Relaxed structures from a DFT study of a neutral N atom on Si's site in clean Si(001)-2×1

They can include metastable forms and reference structures, such as a clean host or a free molecule. Learned potentials proposed many of the starting structures, and made any amorphous part.

A slab (H32NSi223, net moment 1 μB), relaxed in r2SCAN+rVV10 with the first 64 atoms held:
256
Lattice="15.3748 0 0 0 15.3748 0 0 0 32.5" pbc="T T F"
H 1.133 1.922 6
H 2.711 1.922 6
H 4.977 1.922 6
H 6.554 1.922 6
H 8.82 1.922 6
H 10.398 1.922 6
H 12.664 1.922 6
H 14.242 1.922 6
H 1.133 5.766 6
H 2.711 5.766 6
H 4.977 5.766 6
H 6.554 5.766 6
H 8.82 5.766 6
H 10.398 5.766 6
H 12.664 5.766 6
H 14.242 5.766 6
H 1.133 9.609 6
H 2.711 9.609 6
H 4.977 9.609 6
H 6.554 9.609 6
H 8.82 9.609 6
H 10.398 9.609 6
H 12.664 9.609 6
H 14.242 9.609 6
H 1.133 13.453 6
H 2.711 13.453 6
H 4.977 13.453 6
H 6.554 13.453 6
H 8.82 13.453 6
H 10.398 13.453 6
H 12.664 13.453 6
H 14.242 13.453 6
Si 0 1.922 6.968
Si 3.844 1.922 6.968
Si 7.687 1.922 6.968
Si 11.531 1.922 6.968
Si 0 5.766 6.968
Si 3.844 5.766 6.968
Si 7.687 5.766 6.968
Si 11.531 5.766 6.968
Si 0 9.609 6.968
Si 3.844 9.609 6.968
Si 7.687 9.609 6.968
Si 11.531 9.609 6.968
Si 0 13.453 6.968
Si 3.844 13.453 6.968
Si 7.687 13.453 6.968
Si 11.531 13.453 6.968
Si 0 0 8.327
Si 3.844 0 8.327
Si 7.687 0 8.327
Si 11.531 0 8.327
Si 0 3.844 8.327
Si 3.844 3.844 8.327
Si 7.687 3.844 8.327
Si 11.531 3.844 8.327
Si 0 7.687 8.327
Si 3.844 7.687 8.327
Si 7.687 7.687 8.327
Si 11.531 7.687 8.327
Si 0 11.531 8.327
Si 3.844 11.531 8.327
Si 7.687 11.531 8.327
Si 11.531 11.531 8.327
Si 5.767 -0.001 9.688
Si 9.609 0 9.679
Si 1.922 3.843 9.68
Si 5.766 3.843 9.688
Si 9.609 3.843 9.679
Si 13.452 3.842 9.688
Si 1.922 7.688 9.681
Si 5.766 7.688 9.688
Si 9.61 7.688 9.679
Si 13.453 7.689 9.689
Si 1.922 11.533 9.681
Si 5.766 11.533 9.688
Si 9.609 11.531 9.679
Si 13.451 11.535 9.689
Si 1.923 15.373 9.681
Si 13.451 15.371 9.689
Si 1.923 1.92 11.035
Si 5.769 1.92 11.049
Si 9.609 1.921 11.033
Si 13.452 1.917 11.048
Si 1.922 5.765 11.034
Si 5.767 5.766 11.048
Si 9.609 5.766 11.032
Si 13.451 5.765 11.049
Si 1.923 9.612 11.035
Si 5.768 9.611 11.049
Si 9.61 9.611 11.034
Si 13.452 9.614 11.048
Si 1.924 13.453 11.041
Si 9.607 13.453 11.033
Si 5.768 13.453 11.053
Si 13.445 13.453 11.06
Si 0.007 1.916 12.397
Si 3.839 1.92 12.399
Si 7.699 1.919 12.401
Si 11.521 1.918 12.399
Si 0.007 5.765 12.398
Si 3.837 5.765 12.398
Si 7.698 5.766 12.399
Si 11.519 5.765 12.4
Si 0.007 9.615 12.398
Si 3.838 9.612 12.399
Si 7.699 9.611 12.402
Si 11.522 9.614 12.4
Si 0.007 13.454 12.405
Si 3.841 13.453 12.407
Si 7.7 13.453 12.406
Si 11.507 13.452 12.413
Si 0.012 3.838 13.75
Si 0.011 -0.001 13.766
Si 3.836 0.003 13.765
Si 7.703 0 13.766
Si 11.499 0.004 13.769
Si 3.837 3.842 13.755
Si 7.709 3.842 13.756
Si 11.52 3.84 13.755
Si 0.004 7.692 13.751
Si 3.829 7.69 13.753
Si 7.7 7.688 13.758
Si 11.511 7.691 13.754
Si 0.016 11.533 13.764
Si 3.843 11.529 13.766
Si 7.711 11.531 13.765
Si 11.507 11.528 13.773
Si 1.927 0 15.149
Si 5.772 0.002 15.1
Si 1.922 3.837 15.129
Si 5.776 3.842 15.084
Si 9.616 3.839 15.146
Si 13.455 3.84 15.084
Si 1.914 7.695 15.129
Si 5.763 7.687 15.085
Si 9.607 7.69 15.146
Si 13.443 7.691 15.083
Si 1.931 11.536 15.146
Si 5.783 11.528 15.098
Si 13.45 11.538 15.091
Si 13.439 15.37 15.086
Si 9.596 0.013 15.175
Si 9.603 11.516 15.177
Si 5.781 1.929 16.444
Si 13.436 1.915 16.428
Si 5.767 5.763 16.426
Si 13.448 5.766 16.424
Si 5.779 9.601 16.443
Si 13.432 9.614 16.429
Si 5.781 13.451 16.443
Si 13.459 13.457 16.444
Si 1.927 1.925 16.514
Si 1.906 5.765 16.479
Si 9.624 5.765 16.503
Si 1.919 9.611 16.507
Si 1.944 13.455 16.525
Si 9.622 13.453 16.531
Si 9.588 1.945 16.555
Si 9.585 9.583 16.557
Si 3.9 1.922 17.829
Si 11.568 1.928 17.85
Si 15.322 1.908 17.808
Si 3.861 5.76 17.788
Si 7.663 5.762 17.809
Si 11.577 5.765 17.835
Si 15.33 5.77 17.812
Si 3.89 9.616 17.818
Si 15.319 9.628 17.807
Si 7.66 13.449 17.844
Si 15.351 13.464 17.833
Si 7.622 1.969 17.902
Si 7.618 9.551 17.903
Si 11.564 9.603 17.852
Si 3.911 13.451 17.852
Si 11.587 13.456 17.855
Si 15.258 3.829 19.143
Si 3.91 7.677 19.138
Si 15.302 7.709 19.149
Si 3.965 0.012 19.197
Si 7.672 0.004 19.199
Si 11.635 0.009 19.213
Si 15.365 0.008 19.197
Si 3.878 3.856 19.165
Si 11.559 3.854 19.207
Si 11.6 7.676 19.208
Si 3.908 11.517 19.201
Si 7.625 11.516 19.196
Si 11.587 11.528 19.212
Si 15.306 11.54 19.18
Si 7.561 3.933 19.267
Si 7.599 7.585 19.274
Si 1.864 3.813 20.34
Si 1.924 7.729 20.336
Si 1.987 0.015 20.426
Si 9.654 -0.001 20.444
Si 1.906 11.538 20.414
Si 9.597 11.522 20.441
Si 9.575 3.87 20.455
Si 9.628 7.65 20.462
Si 13.517 0.015 20.684
Si 5.835 0.065 20.677
Si 13.434 3.854 20.665
Si 5.64 4.159 20.734
Si 5.668 7.368 20.713
Si 13.485 7.694 20.668
Si 5.776 11.451 20.671
Si 13.46 11.538 20.678
Si 1.893 5.771 21.572
N 5.317 5.774 21.553
Si 1.962 9.609 21.735
Si 1.952 13.459 21.746
Si 1.98 1.946 21.757
Si 9.638 1.932 21.756
Si 9.68 5.756 21.84
Si 9.648 9.591 21.759
Si 9.63 13.447 21.777
Si 5.822 9.434 22.043
Si 13.516 1.949 22.081
Si 5.826 2.075 22.061
Si 13.514 5.773 22.07
Si 13.518 9.612 22.08
Si 5.796 13.438 22.059
Si 13.486 13.464 22.083
Si 3.929 5.813 22.737
Si 0.213 5.693 23.223
Si 3.836 1.76 23.294
Si 11.455 1.865 23.268
Si 7.859 2.03 23.326
Si 0.193 2.09 23.328
Si 3.806 9.463 23.259
Si 11.473 9.535 23.291
Si 7.855 9.6 23.303
Si 0.188 9.721 23.334
Si 7.812 13.302 23.321
Si 0.158 13.376 23.304
Si 3.763 13.513 23.285
Si 11.449 13.585 23.324
Si 11.519 5.905 23.362
Si 8.038 5.541 23.562
Si 3.07 3.866 23.787
Si 1.172 7.679 23.935
Si 1.043 0.039 24.038
Si 2.91 11.472 24.048
Si 10.56 11.549 24.038
Si 8.697 15.341 24.025
Si 10.612 3.884 24.116
Si 8.828 7.633 24.155
Si 3.468 7.476 24.473
Si 10.916 0.05 24.733
Si 0.889 3.945 24.692
Si 8.337 11.462 24.738
Si 3.272 15.34 24.745
Si 11.059 7.751 24.805
Si 0.688 11.551 24.762
Si 8.435 3.7 24.97

A slab (H32NSi223, net moment 1 μB), relaxed in r2SCAN+rVV10 with the first 64 atoms held:
256
Lattice="15.3748 0 0 0 15.3748 0 0 0 32.5" pbc="T T F"
H 1.133 1.922 6
H 2.711 1.922 6
H 4.977 1.922 6
H 6.554 1.922 6
H 8.82 1.922 6
H 10.398 1.922 6
H 12.664 1.922 6
H 14.242 1.922 6
H 1.133 5.766 6
H 2.711 5.766 6
H 4.977 5.766 6
H 6.554 5.766 6
H 8.82 5.766 6
H 10.398 5.766 6
H 12.664 5.766 6
H 14.242 5.766 6
H 1.133 9.609 6
H 2.711 9.609 6
H 4.977 9.609 6
H 6.554 9.609 6
H 8.82 9.609 6
H 10.398 9.609 6
H 12.664 9.609 6
H 14.242 9.609 6
H 1.133 13.453 6
H 2.711 13.453 6
H 4.977 13.453 6
H 6.554 13.453 6
H 8.82 13.453 6
H 10.398 13.453 6
H 12.664 13.453 6
H 14.242 13.453 6
Si 0 1.922 6.968
Si 3.844 1.922 6.968
Si 7.687 1.922 6.968
Si 11.531 1.922 6.968
Si 0 5.766 6.968
Si 3.844 5.766 6.968
Si 7.687 5.766 6.968
Si 11.531 5.766 6.968
Si 0 9.609 6.968
Si 3.844 9.609 6.968
Si 7.687 9.609 6.968
Si 11.531 9.609 6.968
Si 0 13.453 6.968
Si 3.844 13.453 6.968
Si 7.687 13.453 6.968
Si 11.531 13.453 6.968
Si 0 0 8.327
Si 3.844 0 8.327
Si 7.687 0 8.327
Si 11.531 0 8.327
Si 0 3.844 8.327
Si 3.844 3.844 8.327
Si 7.687 3.844 8.327
Si 11.531 3.844 8.327
Si 0 7.687 8.327
Si 3.844 7.687 8.327
Si 7.687 7.687 8.327
Si 11.531 7.687 8.327
Si 0 11.531 8.327
Si 3.844 11.531 8.327
Si 7.687 11.531 8.327
Si 11.531 11.531 8.327
Si 5.766 -0.001 9.686
Si 13.452 -0.001 9.687
Si 1.922 3.842 9.683
Si 5.766 3.843 9.687
Si 9.61 3.843 9.68
Si 13.453 3.843 9.687
Si 1.921 7.689 9.683
Si 5.766 7.688 9.687
Si 9.609 7.688 9.68
Si 13.452 7.688 9.687
Si 1.922 11.536 9.684
Si 5.766 11.532 9.687
Si 9.61 11.533 9.68
Si 13.452 11.532 9.687
Si 1.922 15.37 9.684
Si 9.609 15.373 9.68
Si 1.922 1.917 11.037
Si 5.767 1.92 11.047
Si 9.609 1.92 11.033
Si 13.451 1.92 11.047
Si 1.922 5.766 11.037
Si 5.766 5.766 11.046
Si 9.609 5.766 11.033
Si 13.452 5.766 11.046
Si 1.922 9.615 11.037
Si 5.768 9.611 11.047
Si 9.609 9.611 11.033
Si 13.452 9.611 11.047
Si 5.768 13.453 11.049
Si 9.609 13.453 11.039
Si 13.45 13.453 11.049
Si 1.922 13.453 11.053
Si 0.004 1.917 12.399
Si 3.839 1.915 12.4
Si 7.696 1.919 12.399
Si 11.521 1.919 12.399
Si 0.004 5.765 12.4
Si 3.839 5.766 12.4
Si 7.696 5.765 12.398
Si 11.523 5.766 12.398
Si 0.005 9.616 12.4
Si 3.84 9.614 12.399
Si 7.697 9.612 12.399
Si 11.522 9.612 12.399
Si 3.848 13.452 12.412
Si 7.695 13.452 12.404
Si 11.523 13.454 12.404
Si 15.37 13.454 12.412
Si 3.849 0 13.771
Si 7.705 -0.001 13.763
Si 11.52 0.001 13.765
Si 15.373 0.004 13.771
Si 0.004 3.838 13.754
Si 3.831 3.839 13.752
Si 7.696 3.841 13.754
Si 11.513 3.843 13.753
Si 0.013 7.693 13.752
Si 3.84 7.693 13.754
Si 7.706 7.688 13.753
Si 11.522 7.69 13.754
Si 3.846 11.528 13.771
Si 7.699 11.53 13.765
Si 11.513 11.532 13.763
Si 15.369 11.531 13.771
Si 5.788 0.002 15.115
Si 13.438 0.013 15.119
Si 1.917 3.838 15.128
Si 5.762 3.835 15.086
Si 9.604 3.842 15.138
Si 13.443 3.839 15.087
Si 1.926 7.693 15.128
Si 5.775 7.692 15.087
Si 9.614 7.689 15.138
Si 13.456 7.696 15.086
Si 1.92 11.538 15.131
Si 5.78 11.518 15.119
Si 13.431 11.529 15.115
Si 1.923 15.368 15.131
Si 9.613 15.372 15.15
Si 9.606 11.534 15.15
Si 5.758 5.764 16.417
Si 13.46 5.767 16.417
Si 1.918 1.913 16.49
Si 5.786 1.932 16.463
Si 9.606 1.924 16.513
Si 13.422 1.944 16.473
Si 1.922 5.766 16.485
Si 9.609 5.766 16.502
Si 1.926 9.619 16.49
Si 5.797 9.587 16.473
Si 9.612 9.608 16.513
Si 13.433 9.599 16.463
Si 5.786 13.448 16.461
Si 1.922 13.453 16.505
Si 9.609 13.453 16.525
Si 13.433 13.458 16.461
Si 3.872 1.906 17.815
Si 15.34 1.919 17.818
Si 3.875 5.763 17.807
Si 7.638 5.762 17.807
Si 11.58 5.77 17.807
Si 15.343 5.769 17.807
Si 3.879 9.612 17.818
Si 15.347 9.625 17.815
Si 3.883 13.452 17.826
Si 15.336 13.454 17.826
Si 7.68 1.934 17.87
Si 11.523 1.951 17.883
Si 7.695 9.58 17.884
Si 11.539 9.597 17.869
Si 7.669 13.443 17.871
Si 11.55 13.463 17.87
Si 3.903 3.832 19.149
Si 15.315 7.699 19.149
Si 7.621 0.005 19.219
Si 11.529 0.022 19.233
Si 15.289 0 19.178
Si 15.355 3.844 19.158
Si 7.676 3.886 19.215
Si 11.564 3.906 19.233
Si 7.655 7.625 19.234
Si 11.542 7.645 19.215
Si 3.864 7.687 19.158
Si 3.93 11.531 19.178
Si 7.689 11.509 19.233
Si 11.597 11.526 19.219
Si 15.344 11.537 19.188
Si 3.874 15.369 19.188
Si 1.952 3.849 20.415
Si 1.892 7.683 20.416
Si 1.958 11.536 20.419
Si 1.886 15.371 20.418
Si 9.559 0.073 20.51
Si 9.66 11.459 20.51
Si 5.767 3.827 20.601
Si 13.497 3.833 20.609
Si 9.61 4.124 20.552
Si 9.609 7.407 20.553
Si 5.722 7.698 20.61
Si 13.451 7.704 20.6
Si 13.425 0.002 20.656
Si 5.793 11.529 20.656
Si 13.487 11.538 20.664
Si 5.732 15.368 20.664
N 9.609 5.765 21.517
Si 1.925 1.923 21.74
Si 1.92 9.609 21.74
Si 9.617 2.096 21.82
Si 1.922 5.766 21.758
Si 9.602 9.435 21.819
Si 1.923 13.454 21.76
Si 9.61 13.453 21.8
Si 5.828 5.759 21.936
Si 13.39 5.772 21.935
Si 5.758 1.93 22.041
Si 13.475 1.928 22.037
Si 5.743 9.603 22.037
Si 13.461 9.601 22.04
Si 5.769 13.444 22.067
Si 13.45 13.462 22.067
Si 11.127 5.715 22.821
Si 8.091 5.816 22.821
Si 0.121 1.818 23.286
Si 7.751 1.804 23.342
Si 3.73 2.03 23.285
Si 11.468 2.066 23.286
Si 3.801 5.662 23.279
Si 0.042 5.869 23.279
Si 0.114 9.501 23.284
Si 7.751 9.466 23.286
Si 3.723 9.713 23.286
Si 11.467 9.726 23.342
Si 3.736 13.341 23.304
Si 11.426 13.383 23.316
Si 7.793 13.522 23.315
Si 0.109 13.566 23.302
Si 8.732 3.815 23.843
Si 10.486 7.716 23.842
Si 10.569 0.054 24.021
Si 0.977 3.862 24.007
Si 2.867 7.669 24.008
Si 0.989 11.533 24.03
Si 8.651 11.477 24.019
Si 2.854 15.373 24.031
Si 10.943 4.059 24.501
Si 8.276 7.473 24.5
Si 3.207 3.857 24.726
Si 0.637 7.674 24.725
Si 10.873 11.54 24.733
Si 8.345 15.365 24.733
Si 0.631 0.009 24.755
Si 3.211 11.522 24.754

A slab (H32NSi223, net moment 1 μB), relaxed in r2SCAN+rVV10 with the first 64 atoms held:
256
Lattice="15.3748 0 0 0 15.3748 0 0 0 32.5" pbc="T T F"
H 1.133 1.922 6
H 2.711 1.922 6
H 4.977 1.922 6
H 6.554 1.922 6
H 8.82 1.922 6
H 10.398 1.922 6
H 12.664 1.922 6
H 14.242 1.922 6
H 1.133 5.766 6
H 2.711 5.766 6
H 4.977 5.766 6
H 6.554 5.766 6
H 8.82 5.766 6
H 10.398 5.766 6
H 12.664 5.766 6
H 14.242 5.766 6
H 1.133 9.609 6
H 2.711 9.609 6
H 4.977 9.609 6
H 6.554 9.609 6
H 8.82 9.609 6
H 10.398 9.609 6
H 12.664 9.609 6
H 14.242 9.609 6
H 1.133 13.453 6
H 2.711 13.453 6
H 4.977 13.453 6
H 6.554 13.453 6
H 8.82 13.453 6
H 10.398 13.453 6
H 12.664 13.453 6
H 14.242 13.453 6
Si 0 1.922 6.968
Si 3.844 1.922 6.968
Si 7.687 1.922 6.968
Si 11.531 1.922 6.968
Si 0 5.766 6.968
Si 3.844 5.766 6.968
Si 7.687 5.766 6.968
Si 11.531 5.766 6.968
Si 0 9.609 6.968
Si 3.844 9.609 6.968
Si 7.687 9.609 6.968
Si 11.531 9.609 6.968
Si 0 13.453 6.968
Si 3.844 13.453 6.968
Si 7.687 13.453 6.968
Si 11.531 13.453 6.968
Si 0 0 8.327
Si 3.844 0 8.327
Si 7.687 0 8.327
Si 11.531 0 8.327
Si 0 3.844 8.327
Si 3.844 3.844 8.327
Si 7.687 3.844 8.327
Si 11.531 3.844 8.327
Si 0 7.687 8.327
Si 3.844 7.687 8.327
Si 7.687 7.687 8.327
Si 11.531 7.687 8.327
Si 0 11.531 8.327
Si 3.844 11.531 8.327
Si 7.687 11.531 8.327
Si 11.531 11.531 8.327
Si 5.766 -0.001 9.687
Si 13.452 -0.001 9.687
Si 1.921 3.842 9.683
Si 5.766 3.843 9.687
Si 9.609 3.843 9.68
Si 13.452 3.843 9.687
Si 1.922 7.689 9.683
Si 5.766 7.688 9.687
Si 9.61 7.688 9.68
Si 13.453 7.688 9.687
Si 1.922 11.536 9.684
Si 5.766 11.532 9.686
Si 9.609 11.533 9.68
Si 13.452 11.532 9.687
Si 1.922 15.37 9.684
Si 9.61 15.373 9.68
Si 1.922 1.917 11.038
Si 5.768 1.92 11.047
Si 9.609 1.92 11.033
Si 13.451 1.92 11.047
Si 1.922 5.766 11.038
Si 5.766 5.766 11.046
Si 9.609 5.766 11.033
Si 13.452 5.766 11.046
Si 1.922 9.615 11.038
Si 5.767 9.611 11.047
Si 9.609 9.611 11.034
Si 13.451 9.611 11.047
Si 5.768 13.453 11.049
Si 9.609 13.453 11.039
Si 13.45 13.453 11.049
Si 1.922 13.453 11.053
Si 0.004 1.914 12.4
Si 3.84 1.917 12.399
Si 7.697 1.919 12.399
Si 11.522 1.919 12.399
Si 0.004 5.765 12.4
Si 3.839 5.766 12.4
Si 7.696 5.766 12.398
Si 11.523 5.765 12.398
Si 0.004 9.614 12.399
Si 3.84 9.617 12.4
Si 7.696 9.612 12.399
Si 11.521 9.612 12.399
Si 3.848 13.455 12.412
Si 7.695 13.454 12.404
Si 11.523 13.452 12.404
Si 15.37 13.451 12.412
Si 3.846 0.004 13.771
Si 7.699 0.001 13.765
Si 11.513 0 13.762
Si 15.369 -0.001 13.771
Si 0.013 3.838 13.752
Si 3.84 3.839 13.754
Si 7.706 3.842 13.753
Si 11.522 3.842 13.754
Si 0.004 7.692 13.754
Si 3.831 7.693 13.752
Si 7.696 7.689 13.754
Si 11.513 7.689 13.753
Si 3.849 11.532 13.771
Si 7.706 11.531 13.763
Si 11.52 11.53 13.765
Si 15.373 11.527 13.771
Si 5.78 0.013 15.119
Si 13.43 0.002 15.115
Si 1.926 3.838 15.128
Si 5.775 3.839 15.087
Si 9.614 3.842 15.138
Si 13.456 3.835 15.086
Si 1.917 7.693 15.128
Si 5.762 7.696 15.087
Si 9.604 7.689 15.138
Si 13.443 7.692 15.087
Si 1.924 11.538 15.131
Si 5.788 11.529 15.115
Si 13.438 11.519 15.119
Si 1.92 15.368 15.131
Si 9.613 11.534 15.15
Si 9.606 15.372 15.15
Si 5.758 5.767 16.416
Si 13.46 5.764 16.416
Si 1.926 1.912 16.49
Si 5.797 1.943 16.473
Si 9.612 1.923 16.513
Si 13.433 1.932 16.464
Si 1.922 5.765 16.486
Si 9.609 5.765 16.502
Si 1.918 9.618 16.49
Si 5.786 9.599 16.464
Si 9.606 9.608 16.513
Si 13.422 9.588 16.473
Si 13.432 13.448 16.461
Si 1.922 13.453 16.506
Si 5.787 13.458 16.461
Si 9.609 13.453 16.526
Si 3.879 1.918 17.818
Si 15.347 1.907 17.814
Si 3.876 5.768 17.807
Si 7.638 5.771 17.807
Si 11.58 5.761 17.806
Si 15.343 5.763 17.807
Si 3.872 9.624 17.815
Si 15.34 9.613 17.818
Si 3.883 13.453 17.827
Si 15.335 13.453 17.826
Si 11.539 1.932 17.87
Si 7.695 1.951 17.884
Si 7.68 9.599 17.871
Si 11.523 9.58 17.884
Si 11.549 13.442 17.871
Si 7.669 13.464 17.871
Si 15.316 3.832 19.148
Si 3.903 7.698 19.149
Si 3.93 -0.001 19.178
Si 7.689 0.022 19.234
Si 11.597 0.003 19.22
Si 3.864 3.844 19.158
Si 7.654 3.907 19.233
Si 11.543 3.885 19.214
Si 7.675 7.645 19.215
Si 11.564 7.624 19.233
Si 15.354 7.687 19.158
Si 3.875 11.536 19.189
Si 7.622 11.528 19.221
Si 11.529 11.509 19.234
Si 15.289 11.532 19.178
Si 15.344 15.37 19.188
Si 1.892 3.849 20.415
Si 1.951 7.682 20.415
Si 1.886 11.536 20.418
Si 1.958 15.37 20.418
Si 9.66 0.073 20.512
Si 9.559 11.46 20.511
Si 5.722 3.832 20.609
Si 13.451 3.826 20.6
Si 9.609 4.125 20.551
Si 9.609 7.407 20.551
Si 5.767 7.705 20.601
Si 13.496 7.699 20.609
Si 5.793 0 20.656
Si 5.732 11.538 20.665
Si 13.426 11.53 20.655
Si 13.487 15.368 20.665
N 9.61 5.765 21.517
Si 1.921 1.922 21.737
Si 1.923 9.609 21.737
Si 9.599 2.099 21.819
Si 1.922 5.765 21.759
Si 9.619 9.434 21.819
Si 1.922 13.453 21.758
Si 9.61 13.453 21.802
Si 5.827 5.771 21.935
Si 13.391 5.759 21.934
Si 5.744 1.927 22.036
Si 13.461 1.931 22.041
Si 5.758 9.6 22.042
Si 13.475 9.604 22.036
Si 13.452 13.444 22.067
Si 5.767 13.461 22.068
Si 8.089 5.713 22.822
Si 11.128 5.817 22.819
Si 3.723 1.819 23.285
Si 11.467 1.807 23.343
Si 0.116 2.028 23.281
Si 7.75 2.063 23.287
Si 0.042 5.659 23.28
Si 3.801 5.87 23.28
Si 3.727 9.502 23.282
Si 11.469 9.468 23.286
Si 0.12 9.71 23.284
Si 7.753 9.724 23.342
Si 0.11 13.338 23.302
Si 7.792 13.381 23.317
Si 11.428 13.524 23.317
Si 3.734 13.567 23.303
Si 10.481 3.816 23.838
Si 8.737 7.713 23.839
Si 8.644 0.051 24.022
Si 2.869 3.863 24.008
Si 0.974 7.667 24.009
Si 2.854 11.534 24.03
Si 10.577 11.479 24.025
Si 0.989 15.37 24.028
Si 8.273 4.058 24.502
Si 10.946 7.473 24.499
Si 0.637 3.854 24.724
Si 3.205 7.676 24.724
Si 8.352 11.538 24.729
Si 10.869 15.367 24.728
Si 3.21 0.011 24.753
Si 0.633 11.519 24.752
